Relaxed structures from a DFT study of these cases:
- trichloro(cyclopentadienyl)hafnium adsorbed on amorphous HfO2 with 6.7 OH per nm²
- the reaction HfCpCl3 → Hf(C5H5)Cl2* + Cl* (HfCpCl3 = trichloro(cyclopentadienyl)hafnium) on amorphous HfO2 with 6.7 OH per nm²
- the reaction O-H* + HfCpCl3 → O-HfCl3* + CpH (HfCpCl3 = trichloro(cyclopentadienyl)hafnium) on amorphous HfO2 with 6.7 OH per nm²
- the reaction O-H* + HfCpCl3 → O-Hf(C5H5)Cl2* + HCl (HfCpCl3 = trichloro(cyclopentadienyl)hafnium) on amorphous HfO2 with 6.7 OH per nm²

They can include metastable forms and reference structures, such as a clean host or a free molecule. Learned potentials proposed many of the starting structures, and made any amorphous part.

A slab (C5Cl3H19Hf29O63), relaxed in r2SCAN+rVV10 with the first 49 atoms held:
119
Lattice="11.0452 0 0 -0.3012 10.8186 0 0 0 32.5" pbc="T T F"
H 3.936 6.808 6
O 4.146 7.474 6.655
H 0.503 1.544 7.021
H 2.618 3.776 7.006
O 1.034 0.885 7.479
O 1.971 3.436 7.627
H 6.892 8.544 7.691
O 1.544 9.102 7.87
O 9.528 8.735 8.066
Hf 3.057 7.979 8.209
H 4.377 10.627 8.22
O 2.018 6.307 8.3
O 4.565 9.685 8.312
O 6.901 8.256 8.61
Hf -0.088 9.996 8.558
O 10.165 4.413 8.75
Hf 2.333 1.742 8.914
O 4.261 1.958 8.916
Hf 1.026 4.792 8.981
H 6.879 6.044 8.958
O 9.872 0.572 9.287
O 6.962 5.309 9.578
O 7.57 2.533 9.751
Hf 8.725 8.243 9.782
O 1.72 0.124 9.932
Hf 5.617 9.168 10.042
O 1.548 3.061 10.13
Hf 8.717 4.309 10.109
O 3.958 7.954 10.117
Hf 5.618 2.347 10.356
O 9.403 6.454 10.39
O 10.53 9.066 10.431
O 5.564 0.263 10.567
Hf 8.797 1.012 10.78
O 7.66 9.826 10.836
O 0.983 5.385 10.872
O 5.046 4.194 10.951
O 6.887 7.56 10.973
O 9.74 2.813 11.216
Hf 6.206 5.764 11.69
O 1.466 8.172 11.661
Hf 0.732 10.249 11.7
Hf -0.152 6.857 11.828
Hf 0.517 3.438 11.92
O 7.726 4.499 11.956
O 4.279 2.08 12.061
O 6.846 1.814 12.203
Hf 3.387 7.977 12.179
O 5.192 9.052 12.168
O 9.956 0.173 12.261
O 0.981 1.48 12.336
O 4.178 6.12 12.329
Hf 5.169 0.306 12.642
O 10.295 5.041 12.587
O 2.797 10.183 12.553
Hf 4.017 3.998 12.758
O 9.399 8.116 12.804
Hf 7.378 8.679 12.772
O 2.079 3.878 13.16
O 6.783 6.847 13.494
O 6.691 10.448 13.52
Hf 7.49 3.122 13.597
O 5.779 4.248 13.563
O 0.449 9.917 13.729
O 0.404 6.873 13.899
Hf 10.779 1.064 13.983
O -0.084 3.154 14.214
O 3.026 8.132 14.248
O 8.849 1.72 14.285
O 4.425 0.195 14.529
Hf 10.235 5.156 14.571
O 8.291 4.698 14.773
H 5.793 4.834 14.809
Hf 10.15 8.613 14.759
Hf 2.251 10.109 14.758
O 7.893 8.74 14.905
O 6.519 1.88 15.028
O 3.198 5.246 14.964
O 1.561 1.243 15.064
Hf 1.843 3.328 15.148
Hf 7.904 0.139 15.179
O 3.886 2.913 15.236
Hf 7.445 6.628 15.425
Hf 1.915 6.834 15.366
O 9.611 10.522 15.379
O 9.482 6.846 15.553
O 0.76 5.049 15.813
O 5.87 5.265 15.751
O 0.989 8.638 15.852
Hf 4.907 1.397 16.081
Hf 4.18 4.755 16.692
H 5.845 8.417 16.72
O 3.129 10.731 16.684
O 6.575 0.111 16.801
O 6.228 7.55 16.901
O 2.997 6.505 17.14
O 2.428 3.595 17.224
O 5.172 2.961 17.543
H 2.721 10.535 17.531
H 6.439 10.378 17.587
H 1.752 4.115 17.676
H 6.088 3.144 17.786
H 3.269 7.116 17.845
Cl 8.1 5.6 17.913
O 5.064 5.572 18.485
Cl 7.978 9.119 18.679
Hf 6.429 7.173 19.027
Cl 4.434 8.676 18.993
H 5.153 4.854 19.119
H 6.846 4.501 20.668
H 8.9 6.21 20.727
C 6.782 5.55 20.919
C 7.875 6.448 20.962
C 5.612 6.271 21.248
H 4.604 5.885 21.277
C 7.38 7.716 21.329
H 7.961 8.617 21.42
C 5.983 7.612 21.493
H 5.311 8.417 21.737

A slab (C5Cl3H19Hf29O63), relaxed in r2SCAN+rVV10 with the first 49 atoms held:
119
Lattice="11.0452 0 0 -0.3012 10.8186 0 0 0 32.5" pbc="T T F"
H 3.936 6.808 6
O 4.146 7.474 6.655
H 0.503 1.544 7.021
H 2.618 3.776 7.006
O 1.034 0.885 7.479
O 1.971 3.436 7.627
H 6.892 8.544 7.691
O 1.544 9.102 7.87
O 9.528 8.735 8.066
Hf 3.057 7.979 8.209
H 4.377 10.627 8.22
O 2.018 6.307 8.3
O 4.565 9.685 8.312
O 6.901 8.256 8.61
Hf -0.088 9.996 8.558
O 10.165 4.413 8.75
Hf 2.333 1.742 8.914
O 4.261 1.958 8.916
Hf 1.026 4.792 8.981
H 6.879 6.044 8.958
O 9.872 0.572 9.287
O 6.962 5.309 9.578
O 7.57 2.533 9.751
Hf 8.725 8.243 9.782
O 1.72 0.124 9.932
Hf 5.617 9.168 10.042
O 1.548 3.061 10.13
Hf 8.717 4.309 10.109
O 3.958 7.954 10.117
Hf 5.618 2.347 10.356
O 9.403 6.454 10.39
O 10.53 9.066 10.431
O 5.564 0.263 10.567
Hf 8.797 1.012 10.78
O 7.66 9.826 10.836
O 0.983 5.385 10.872
O 5.046 4.194 10.951
O 6.887 7.56 10.973
O 9.74 2.813 11.216
Hf 6.206 5.764 11.69
O 1.466 8.172 11.661
Hf 0.732 10.249 11.7
Hf -0.152 6.857 11.828
Hf 0.517 3.438 11.92
O 7.726 4.499 11.956
O 4.279 2.08 12.061
O 6.846 1.814 12.203
Hf 3.387 7.977 12.179
O 5.192 9.052 12.168
O 9.958 0.167 12.263
O 0.979 1.478 12.338
O 4.179 6.118 12.329
O 2.802 10.178 12.55
Hf 5.155 0.302 12.635
O 10.3 5.038 12.593
Hf 4.011 4.003 12.751
O 9.407 8.11 12.792
Hf 7.385 8.68 12.763
O 2.08 3.855 13.159
O 6.792 6.852 13.488
O 6.687 10.446 13.504
Hf 7.477 3.131 13.607
O 5.762 4.245 13.582
O 0.458 9.918 13.729
O 0.405 6.872 13.899
Hf 10.79 1.069 13.989
O -0.078 3.158 14.237
O 3.037 8.124 14.249
O 8.855 1.729 14.255
O 4.415 0.225 14.521
Hf 10.233 5.158 14.579
Hf 10.166 8.612 14.742
O 8.276 4.724 14.759
H 5.713 4.975 14.787
Hf 2.258 10.11 14.764
O 7.927 8.745 14.882
O 3.178 5.199 14.971
Hf 7.905 0.147 15.146
O 1.574 1.234 15.07
O 6.561 1.878 15.089
Hf 1.851 3.339 15.168
O 3.89 2.889 15.308
Hf 7.46 6.65 15.424
Hf 1.928 6.82 15.37
O 9.618 10.525 15.387
O 9.496 6.858 15.581
O 5.783 5.427 15.712
O 0.752 5.063 15.823
O 0.992 8.63 15.85
Hf 4.93 1.364 16.108
Hf 4.191 4.701 16.729
O 3.174 10.66 16.693
O 6.246 10.777 16.738
H 5.395 7.649 16.761
O 6.344 7.697 16.947
O 3.045 6.517 17.115
H 6.081 9.894 17.107
O 2.388 3.625 17.248
H 2.775 10.45 17.543
O 5.146 2.909 17.56
H 1.709 4.152 17.685
H 8.555 9.23 17.667
Cl 8.049 5.389 17.838
H 3.271 7.053 17.898
H 5.913 3.09 18.114
O 5.127 5.565 18.4
C 8.344 8.912 18.677
H 9.795 7.255 18.966
Hf 6.589 7.105 19.055
H 5.031 5.096 19.245
Cl 4.44 8.404 19.217
H 6.686 10.258 19.31
C 9.008 7.872 19.366
C 7.366 9.454 19.54
C 8.432 7.762 20.647
C 7.41 8.734 20.754
Cl 6.201 5.682 21.024
H 8.698 7.04 21.401
H 6.76 8.882 21.602

A slab (C5Cl3H19Hf29O63), relaxed in r2SCAN+rVV10 with the first 49 atoms held:
119
Lattice="11.0452 0 0 -0.3012 10.8186 0 0 0 32.5" pbc="T T F"
H 3.936 6.808 6
O 4.146 7.474 6.655
H 0.503 1.544 7.021
H 2.618 3.776 7.006
O 1.034 0.885 7.479
O 1.971 3.436 7.627
H 6.892 8.544 7.691
O 1.544 9.102 7.87
O 9.528 8.735 8.066
Hf 3.057 7.979 8.209
H 4.377 10.627 8.22
O 2.018 6.307 8.3
O 4.565 9.685 8.312
O 6.901 8.256 8.61
Hf -0.088 9.996 8.558
O 10.165 4.413 8.75
Hf 2.333 1.742 8.914
O 4.261 1.958 8.916
Hf 1.026 4.792 8.981
H 6.879 6.044 8.958
O 9.872 0.572 9.287
O 6.962 5.309 9.578
O 7.57 2.533 9.751
Hf 8.725 8.243 9.782
O 1.72 0.124 9.932
Hf 5.617 9.168 10.042
O 1.548 3.061 10.13
Hf 8.717 4.309 10.109
O 3.958 7.954 10.117
Hf 5.618 2.347 10.356
O 9.403 6.454 10.39
O 10.53 9.066 10.431
O 5.564 0.263 10.567
Hf 8.797 1.012 10.78
O 7.66 9.826 10.836
O 0.983 5.385 10.872
O 5.046 4.194 10.951
O 6.887 7.56 10.973
O 9.74 2.813 11.216
Hf 6.206 5.764 11.69
O 1.466 8.172 11.661
Hf 0.732 10.249 11.7
Hf -0.152 6.857 11.828
Hf 0.517 3.438 11.92
O 7.726 4.499 11.956
O 4.279 2.08 12.061
O 6.846 1.814 12.203
Hf 3.387 7.977 12.179
O 5.192 9.052 12.168
O 9.956 0.173 12.261
O 0.98 1.48 12.336
O 4.178 6.12 12.327
Hf 5.17 0.306 12.641
O 10.295 5.041 12.587
O 2.797 10.183 12.553
Hf 4.017 3.999 12.759
O 9.399 8.117 12.805
Hf 7.378 8.679 12.773
O 2.079 3.878 13.159
O 6.783 6.847 13.494
O 6.692 10.448 13.52
Hf 7.491 3.123 13.597
O 5.78 4.247 13.562
O 0.449 9.916 13.729
O 0.405 6.873 13.899
Hf 10.779 1.064 13.983
O -0.085 3.154 14.213
O 3.026 8.131 14.248
O 8.849 1.719 14.286
O 4.426 0.192 14.528
Hf 10.234 5.156 14.571
O 8.291 4.699 14.773
H 5.794 4.835 14.808
Hf 10.151 8.613 14.759
Hf 2.252 10.108 14.757
O 7.891 8.741 14.907
O 6.519 1.88 15.028
O 3.199 5.246 14.962
O 1.561 1.242 15.063
Hf 1.843 3.327 15.147
Hf 7.904 0.138 15.18
O 3.886 2.913 15.233
Hf 7.444 6.63 15.426
Hf 1.915 6.833 15.365
O 9.612 10.521 15.381
O 9.482 6.847 15.553
O 5.87 5.266 15.749
O 0.761 5.048 15.813
O 0.989 8.637 15.852
Hf 4.906 1.397 16.078
Hf 4.181 4.754 16.69
H 5.841 8.417 16.722
O 3.129 10.73 16.684
O 6.574 0.11 16.801
O 6.223 7.55 16.903
O 2.996 6.501 17.14
O 2.431 3.591 17.223
O 5.178 2.962 17.539
H 2.715 10.533 17.528
H 6.439 10.378 17.587
H 1.757 4.11 17.678
H 6.098 3.146 17.764
H 3.264 7.11 17.848
Cl 8.099 5.602 17.909
O 5.065 5.564 18.484
Cl 7.97 9.118 18.681
Hf 6.423 7.17 19.029
Cl 4.426 8.664 19.007
H 5.176 4.838 19.104
H 6.962 4.505 20.642
H 8.929 6.315 20.721
C 6.846 5.547 20.905
C 7.893 6.498 20.959
C 5.643 6.205 21.24
H 4.655 5.769 21.266
C 7.335 7.735 21.341
H 7.87 8.664 21.439
C 5.945 7.559 21.503
H 5.233 8.326 21.757

A slab (C5Cl3H19Hf29O63), relaxed in r2SCAN+rVV10 with the first 49 atoms held:
119
Lattice="11.0452 0 0 -0.3012 10.8186 0 0 0 32.5" pbc="T T F"
H 3.936 6.808 6
O 4.146 7.474 6.655
H 0.503 1.544 7.021
H 2.618 3.776 7.006
O 1.034 0.885 7.479
O 1.971 3.436 7.627
H 6.892 8.544 7.691
O 1.544 9.102 7.87
O 9.528 8.735 8.066
Hf 3.057 7.979 8.209
H 4.377 10.627 8.22
O 2.018 6.307 8.3
O 4.565 9.685 8.312
O 6.901 8.256 8.61
Hf -0.088 9.996 8.558
O 10.165 4.413 8.75
Hf 2.333 1.742 8.914
O 4.261 1.958 8.916
Hf 1.026 4.792 8.981
H 6.879 6.044 8.958
O 9.872 0.572 9.287
O 6.962 5.309 9.578
O 7.57 2.533 9.751
Hf 8.725 8.243 9.782
O 1.72 0.124 9.932
Hf 5.617 9.168 10.042
O 1.548 3.061 10.13
Hf 8.717 4.309 10.109
O 3.958 7.954 10.117
Hf 5.618 2.347 10.356
O 9.403 6.454 10.39
O 10.53 9.066 10.431
O 5.564 0.263 10.567
Hf 8.797 1.012 10.78
O 7.66 9.826 10.836
O 0.983 5.385 10.872
O 5.046 4.194 10.951
O 6.887 7.56 10.973
O 9.74 2.813 11.216
Hf 6.206 5.764 11.69
O 1.466 8.172 11.661
Hf 0.732 10.249 11.7
Hf -0.152 6.857 11.828
Hf 0.517 3.438 11.92
O 7.726 4.499 11.956
O 4.279 2.08 12.061
O 6.846 1.814 12.203
Hf 3.387 7.977 12.179
O 5.192 9.052 12.168
O 9.973 0.18 12.244
O 1.002 1.492 12.344
O 4.173 6.124 12.342
Hf 5.168 0.3 12.645
O 10.305 5.05 12.606
O 2.791 10.195 12.559
Hf 4.033 3.961 12.808
O 9.41 8.095 12.844
Hf 7.388 8.686 12.76
O 2.068 3.988 13.147
O 6.758 6.88 13.454
O 6.715 10.452 13.516
Hf 7.477 3.141 13.582
O 5.801 4.321 13.594
O 0.447 9.902 13.731
O 0.375 6.871 13.95
Hf 10.772 1.076 13.972
O -0.069 3.167 14.2
O 3.01 8.124 14.245
O 8.846 1.756 14.299
O 4.47 0.087 14.545
Hf 10.266 5.147 14.595
O 8.296 4.773 14.719
H 5.712 5.039 14.818
Hf 10.156 8.62 14.809
Hf 2.25 10.106 14.756
O 3.871 2.823 14.879
O 7.906 8.707 14.899
O 6.513 1.887 14.991
O 1.537 1.238 15.073
Hf 1.876 3.326 15.103
O 3.224 5.257 15.069
Hf 7.888 0.155 15.185
Hf 7.502 6.631 15.349
O 9.601 10.539 15.302
Hf 1.927 6.823 15.362
O 5.809 5.504 15.744
O 0.792 5.006 15.827
O 9.529 6.833 15.763
O 1.003 8.654 15.87
Hf 4.852 1.466 15.984
O 3.38 0.012 16.7
O 6.498 0.137 16.755
Hf 4.22 4.879 16.836
O 2.62 3.435 17.145
O 2.891 6.554 17.198
O 7.122 7.226 17.318
H 2.738 0.16 17.401
O 5.258 3.071 17.366
H 6.166 10.224 17.382
H 6.185 3.243 17.591
H 6.328 6.805 17.73
H 1.965 3.671 17.811
Cl 8.355 4.618 17.9
H 0.33 5.428 17.919
H 2.985 7.023 18.031
Cl 8.965 9.373 17.958
H 0.613 8.088 18.064
O 4.995 5.811 18.43
Hf 8.826 6.994 18.612
C 0.06 6.044 18.765
C 0.212 7.447 18.838
H 5.58 5.451 19.103
C 10.462 5.613 19.953
C 10.701 7.879 20.067
H 10.167 4.602 20.181
Cl 7.219 7.137 20.362
H 10.62 8.903 20.398
C 10.232 6.745 20.758
H 9.727 6.75 21.709

A slab (C5Cl3H19Hf29O63), relaxed in r2SCAN+rVV10 with the first 49 atoms held:
119
Lattice="11.0452 0 0 -0.3012 10.8186 0 0 0 32.5" pbc="T T F"
H 3.936 6.808 6
O 4.146 7.474 6.655
H 0.503 1.544 7.021
H 2.618 3.776 7.006
O 1.034 0.885 7.479
O 1.971 3.436 7.627
H 6.892 8.544 7.691
O 1.544 9.102 7.87
O 9.528 8.735 8.066
Hf 3.057 7.979 8.209
H 4.377 10.627 8.22
O 2.018 6.307 8.3
O 4.565 9.685 8.312
O 6.901 8.256 8.61
Hf -0.088 9.996 8.558
O 10.165 4.413 8.75
Hf 2.333 1.742 8.914
O 4.261 1.958 8.916
Hf 1.026 4.792 8.981
H 6.879 6.044 8.958
O 9.872 0.572 9.287
O 6.962 5.309 9.578
O 7.57 2.533 9.751
Hf 8.725 8.243 9.782
O 1.72 0.124 9.932
Hf 5.617 9.168 10.042
O 1.548 3.061 10.13
Hf 8.717 4.309 10.109
O 3.958 7.954 10.117
Hf 5.618 2.347 10.356
O 9.403 6.454 10.39
O 10.53 9.066 10.431
O 5.564 0.263 10.567
Hf 8.797 1.012 10.78
O 7.66 9.826 10.836
O 0.983 5.385 10.872
O 5.046 4.194 10.951
O 6.887 7.56 10.973
O 9.74 2.813 11.216
Hf 6.206 5.764 11.69
O 1.466 8.172 11.661
Hf 0.732 10.249 11.7
Hf -0.152 6.857 11.828
Hf 0.517 3.438 11.92
O 7.726 4.499 11.956
O 4.279 2.08 12.061
O 6.846 1.814 12.203
Hf 3.387 7.977 12.179
O 5.192 9.052 12.168
O 9.957 0.167 12.264
O 0.978 1.478 12.338
O 4.179 6.118 12.33
Hf 5.155 0.302 12.635
O 10.3 5.038 12.594
O 2.802 10.178 12.55
Hf 4.011 4.003 12.752
O 9.408 8.11 12.792
Hf 7.385 8.681 12.763
O 2.08 3.856 13.159
O 6.792 6.853 13.488
O 6.686 10.447 13.505
Hf 7.478 3.131 13.606
O 5.763 4.246 13.582
O 0.458 9.918 13.73
O 0.405 6.872 13.9
Hf 10.789 1.069 13.99
O -0.078 3.158 14.237
O 3.036 8.125 14.249
O 8.855 1.728 14.256
O 4.416 0.224 14.521
Hf 10.234 5.158 14.579
Hf 10.165 8.612 14.742
O 8.277 4.724 14.757
H 5.714 4.974 14.785
Hf 2.258 10.109 14.764
O 7.927 8.745 14.881
O 3.179 5.201 14.971
Hf 7.904 0.147 15.147
O 1.574 1.234 15.071
O 6.559 1.878 15.087
Hf 1.851 3.339 15.168
O 3.891 2.89 15.304
Hf 7.461 6.648 15.421
Hf 1.928 6.821 15.37
O 9.617 10.525 15.387
O 9.496 6.857 15.582
O 5.783 5.426 15.71
O 0.753 5.063 15.824
O 0.992 8.63 15.852
Hf 4.929 1.365 16.107
Hf 4.192 4.703 16.728
O 3.173 10.662 16.694
O 6.246 10.783 16.741
H 5.4 7.651 16.76
O 6.349 7.694 16.945
O 3.046 6.519 17.115
H 6.08 9.904 17.119
O 2.391 3.625 17.247
H 2.77 10.458 17.543
O 5.147 2.912 17.558
H 1.712 4.152 17.685
H 8.533 9.263 17.656
Cl 8.049 5.376 17.834
H 3.273 7.054 17.898
H 5.921 3.093 18.103
O 5.128 5.568 18.401
C 8.343 8.924 18.664
H 9.807 7.269 18.89
Hf 6.599 7.101 19.05
H 5.043 5.091 19.242
Cl 4.456 8.408 19.217
C 9.026 7.875 19.318
H 6.695 10.252 19.355
C 7.381 9.446 19.556
C 8.476 7.737 20.608
C 7.453 8.703 20.755
Cl 6.214 5.684 21.022
H 8.759 7.001 21.343
H 6.821 8.832 21.62

A slab (C5Cl3H19Hf29O63), relaxed in r2SCAN+rVV10 with the first 49 atoms held:
119
Lattice="11.0452 0 0 -0.3012 10.8186 0 0 0 32.5" pbc="T T F"
H 3.936 6.808 6
O 4.146 7.474 6.655
H 0.503 1.544 7.021
H 2.618 3.776 7.006
O 1.034 0.885 7.479
O 1.971 3.436 7.627
H 6.892 8.544 7.691
O 1.544 9.102 7.87
O 9.528 8.735 8.066
Hf 3.057 7.979 8.209
H 4.377 10.627 8.22
O 2.018 6.307 8.3
O 4.565 9.685 8.312
O 6.901 8.256 8.61
Hf -0.088 9.996 8.558
O 10.165 4.413 8.75
Hf 2.333 1.742 8.914
O 4.261 1.958 8.916
Hf 1.026 4.792 8.981
H 6.879 6.044 8.958
O 9.872 0.572 9.287
O 6.962 5.309 9.578
O 7.57 2.533 9.751
Hf 8.725 8.243 9.782
O 1.72 0.124 9.932
Hf 5.617 9.168 10.042
O 1.548 3.061 10.13
Hf 8.717 4.309 10.109
O 3.958 7.954 10.117
Hf 5.618 2.347 10.356
O 9.403 6.454 10.39
O 10.53 9.066 10.431
O 5.564 0.263 10.567
Hf 8.797 1.012 10.78
O 7.66 9.826 10.836
O 0.983 5.385 10.872
O 5.046 4.194 10.951
O 6.887 7.56 10.973
O 9.74 2.813 11.216
Hf 6.206 5.764 11.69
O 1.466 8.172 11.661
Hf 0.732 10.249 11.7
Hf -0.152 6.857 11.828
Hf 0.517 3.438 11.92
O 7.726 4.499 11.956
O 4.279 2.08 12.061
O 6.846 1.814 12.203
Hf 3.387 7.977 12.179
O 5.192 9.052 12.168
O 9.956 0.173 12.261
O 0.981 1.48 12.336
O 4.178 6.12 12.328
Hf 5.167 0.306 12.642
O 10.295 5.041 12.587
O 2.798 10.183 12.553
Hf 4.017 3.999 12.757
O 9.399 8.116 12.804
Hf 7.378 8.679 12.772
O 2.079 3.877 13.161
O 6.783 6.846 13.494
O 6.69 10.448 13.521
Hf 7.489 3.122 13.597
O 5.778 4.246 13.563
O 0.449 9.917 13.729
O 0.405 6.873 13.899
Hf 10.779 1.065 13.983
O -0.084 3.154 14.215
O 3.026 8.132 14.249
O 8.849 1.72 14.285
O 4.424 0.197 14.529
Hf 10.235 5.156 14.571
O 8.29 4.699 14.772
H 5.792 4.834 14.81
Hf 10.15 8.613 14.758
Hf 2.251 10.109 14.759
O 7.893 8.74 14.904
O 6.519 1.88 15.029
O 3.198 5.245 14.965
O 1.561 1.243 15.063
Hf 1.844 3.328 15.15
Hf 7.904 0.139 15.179
O 3.886 2.913 15.242
Hf 7.445 6.628 15.424
Hf 1.915 6.834 15.366
O 9.611 10.522 15.379
O 9.482 6.846 15.553
O 0.761 5.049 15.813
O 5.87 5.264 15.751
O 0.989 8.638 15.852
Hf 4.908 1.396 16.083
Hf 4.18 4.754 16.693
H 5.841 8.413 16.717
O 3.13 10.731 16.685
O 6.575 0.11 16.802
O 6.229 7.549 16.9
O 2.998 6.505 17.14
O 2.426 3.597 17.226
O 5.171 2.961 17.545
H 2.727 10.528 17.534
H 6.437 10.375 17.586
H 1.75 4.119 17.675
H 6.086 3.142 17.792
H 3.269 7.116 17.845
Cl 8.1 5.601 17.913
O 5.065 5.573 18.486
Cl 7.984 9.116 18.674
Hf 6.431 7.174 19.026
Cl 4.44 8.684 18.989
H 5.153 4.857 19.123
H 6.881 4.508 20.664
H 8.911 6.246 20.726
C 6.802 5.556 20.917
C 7.883 6.469 20.961
C 5.623 6.26 21.246
H 4.62 5.86 21.275
C 7.37 7.729 21.33
H 7.939 8.638 21.422
C 5.975 7.605 21.493
H 5.29 8.401 21.737

A slab (C5Cl2H18Hf29O63), relaxed in r2SCAN+rVV10 with the first 49 atoms held:
117
Lattice="11.0452 0 0 -0.3012 10.8186 0 0 0 32.5" pbc="T T F"
H 3.936 6.808 6
O 4.147 7.473 6.655
H 0.503 1.544 7.021
H 2.618 3.776 7.005
O 1.034 0.885 7.479
O 1.971 3.436 7.627
H 6.892 8.544 7.691
O 1.544 9.102 7.869
O 9.528 8.735 8.066
Hf 3.057 7.979 8.209
H 4.377 10.627 8.22
O 2.018 6.307 8.3
O 4.565 9.685 8.312
O 6.901 8.257 8.61
Hf -0.088 9.996 8.559
O 10.165 4.413 8.75
Hf 2.333 1.742 8.914
O 4.261 1.958 8.916
Hf 1.026 4.792 8.981
H 6.879 6.044 8.958
O 9.872 0.572 9.287
O 6.962 5.309 9.578
O 7.571 2.533 9.751
Hf 8.725 8.243 9.782
O 1.72 0.124 9.932
Hf 5.617 9.168 10.042
O 1.548 3.061 10.13
Hf 8.717 4.309 10.109
O 3.958 7.954 10.117
Hf 5.618 2.347 10.356
O 9.403 6.454 10.389
O 10.53 9.066 10.431
O 5.564 0.263 10.567
Hf 8.797 1.012 10.78
O 7.66 9.826 10.836
O 0.983 5.385 10.872
O 5.046 4.194 10.951
O 6.887 7.56 10.973
O 9.74 2.813 11.216
Hf 6.206 5.764 11.69
O 1.466 8.172 11.661
Hf 0.733 10.249 11.7
Hf -0.152 6.857 11.828
Hf 0.517 3.438 11.92
O 7.726 4.499 11.956
O 4.279 2.079 12.061
O 6.846 1.814 12.203
Hf 3.387 7.977 12.179
O 5.192 9.052 12.168
O 9.956 0.159 12.265
O 0.976 1.474 12.337
O 4.173 6.114 12.327
Hf 5.155 0.301 12.637
O 10.303 5.036 12.596
O 2.803 10.173 12.554
Hf 4.015 4.005 12.749
O 9.415 8.097 12.784
Hf 7.386 8.689 12.752
O 2.086 3.84 13.161
O 6.769 6.874 13.48
O 6.678 10.45 13.505
Hf 7.471 3.129 13.617
O 5.754 4.246 13.609
O 0.459 9.909 13.731
O 0.4 6.869 13.908
Hf 10.788 1.062 13.99
O -0.08 3.151 14.235
O 3.031 8.111 14.246
O 8.855 1.721 14.252
O 4.41 0.233 14.524
Hf 10.223 5.151 14.581
Hf 10.163 8.602 14.74
O 8.273 4.713 14.763
H 5.712 4.993 14.832
O 7.959 8.764 14.827
Hf 2.261 10.1 14.764
O 3.179 5.174 14.979
Hf 7.917 0.131 15.144
O 1.574 1.225 15.072
O 6.565 1.866 15.098
Hf 1.845 3.324 15.168
O 3.888 2.877 15.354
Hf 7.454 6.683 15.415
Hf 1.925 6.81 15.368
O 9.633 10.523 15.399
O 9.49 6.847 15.606
O 0.749 5.052 15.819
O 5.773 5.452 15.756
O 1.005 8.617 15.86
Hf 4.948 1.339 16.123
Hf 4.177 4.664 16.722
O 3.173 10.649 16.699
O 6.262 10.737 16.737
O 6.75 7.714 17.008
H 6.119 9.831 17.063
O 2.979 6.44 17.16
O 2.359 3.624 17.26
H 2.759 10.438 17.54
O 5.157 2.901 17.555
H 1.68 4.192 17.644
H 3.277 7.119 17.796
Cl 7.88 5 17.934
H 5.895 3.125 18.133
O 5.044 5.472 18.593
H 8.772 9.3 18.627
Hf 6.559 6.985 18.747
H 4.301 5.815 19.109
H 9.693 6.861 19.213
Cl 4.397 8.275 19.188
C 8.389 8.648 19.398
C 8.874 7.361 19.703
C 7.273 8.9 20.222
H 6.659 9.786 20.209
C 8.076 6.825 20.751
C 7.089 7.777 21.074
H 8.197 5.849 21.196
H 6.309 7.67 21.812

A slab (Cl3H13Hf29O63), relaxed in r2SCAN+rVV10 with the first 49 atoms held:
108
Lattice="11.0452 0 0 -0.3012 10.8186 0 0 0 32.5" pbc="T T F"
H 3.936 6.808 6
O 4.147 7.473 6.655
H 0.503 1.544 7.021
H 2.618 3.776 7.005
O 1.034 0.885 7.479
O 1.971 3.436 7.627
H 6.892 8.544 7.691
O 1.544 9.102 7.869
O 9.528 8.735 8.066
Hf 3.057 7.979 8.209
H 4.377 10.627 8.22
O 2.018 6.307 8.3
O 4.565 9.685 8.312
O 6.901 8.257 8.61
Hf -0.088 9.996 8.559
O 10.165 4.413 8.75
Hf 2.333 1.742 8.914
O 4.261 1.958 8.916
Hf 1.026 4.792 8.981
H 6.879 6.044 8.958
O 9.872 0.572 9.287
O 6.962 5.309 9.578
O 7.571 2.533 9.751
Hf 8.725 8.243 9.782
O 1.72 0.124 9.932
Hf 5.617 9.168 10.042
O 1.548 3.061 10.13
Hf 8.717 4.309 10.109
O 3.958 7.954 10.117
Hf 5.618 2.347 10.356
O 9.403 6.454 10.389
O 10.53 9.066 10.431
O 5.564 0.263 10.567
Hf 8.797 1.012 10.78
O 7.66 9.826 10.836
O 0.983 5.385 10.872
O 5.046 4.194 10.951
O 6.887 7.56 10.973
O 9.74 2.813 11.216
Hf 6.206 5.764 11.69
O 1.466 8.172 11.661
Hf 0.733 10.249 11.7
Hf -0.152 6.857 11.828
Hf 0.517 3.438 11.92
O 7.726 4.499 11.956
O 4.279 2.079 12.061
O 6.846 1.814 12.203
Hf 3.387 7.977 12.179
O 5.192 9.052 12.168
O 9.949 0.17 12.266
O 0.978 1.478 12.336
O 4.181 6.119 12.335
Hf 5.159 0.302 12.641
O 10.291 5.038 12.581
O 2.796 10.181 12.551
Hf 4.023 3.998 12.768
O 9.405 8.112 12.791
Hf 7.385 8.689 12.759
O 2.084 3.887 13.156
O 6.791 6.852 13.484
O 6.693 10.452 13.508
Hf 7.466 3.126 13.605
O 5.77 4.263 13.604
O 0.447 9.916 13.726
O 0.403 6.866 13.895
Hf 10.779 1.067 13.985
O -0.081 3.154 14.206
O 3.022 8.119 14.247
O 8.847 1.729 14.285
O 4.436 0.15 14.536
Hf 10.233 5.15 14.563
Hf 10.158 8.615 14.743
O 8.278 4.71 14.776
Hf 2.248 10.096 14.764
H 5.714 4.956 14.882
O 7.912 8.746 14.871
O 6.52 1.859 15.034
O 3.181 5.22 15.016
O 1.561 1.233 15.061
Hf 7.899 0.146 15.165
O 3.882 2.886 15.243
Hf 1.845 3.333 15.152
Hf 7.475 6.626 15.39
Hf 1.914 6.813 15.367
O 9.607 10.523 15.387
O 9.495 6.848 15.556
O 0.74 5.045 15.807
O 5.8 5.403 15.801
O 0.982 8.635 15.847
Hf 4.897 1.38 16.077
O 3.126 10.705 16.694
O 6.571 0.058 16.805
Hf 4.146 4.707 16.801
H 6.017 8.439 16.779
O 6.597 7.702 17.006
O 2.354 3.581 17.229
O 2.933 6.496 17.169
H 2.633 10.631 17.516
O 5.056 2.873 17.558
H 6.172 10.306 17.58
H 1.668 4.098 17.67
Cl 8.15 5.512 17.954
H 3.074 7.025 17.961
H 5.563 2.993 18.365
O 4.929 5.449 18.527
Hf 6.222 6.751 18.865
Cl 4.837 8.763 19.108
Cl 6.964 6.662 21.095
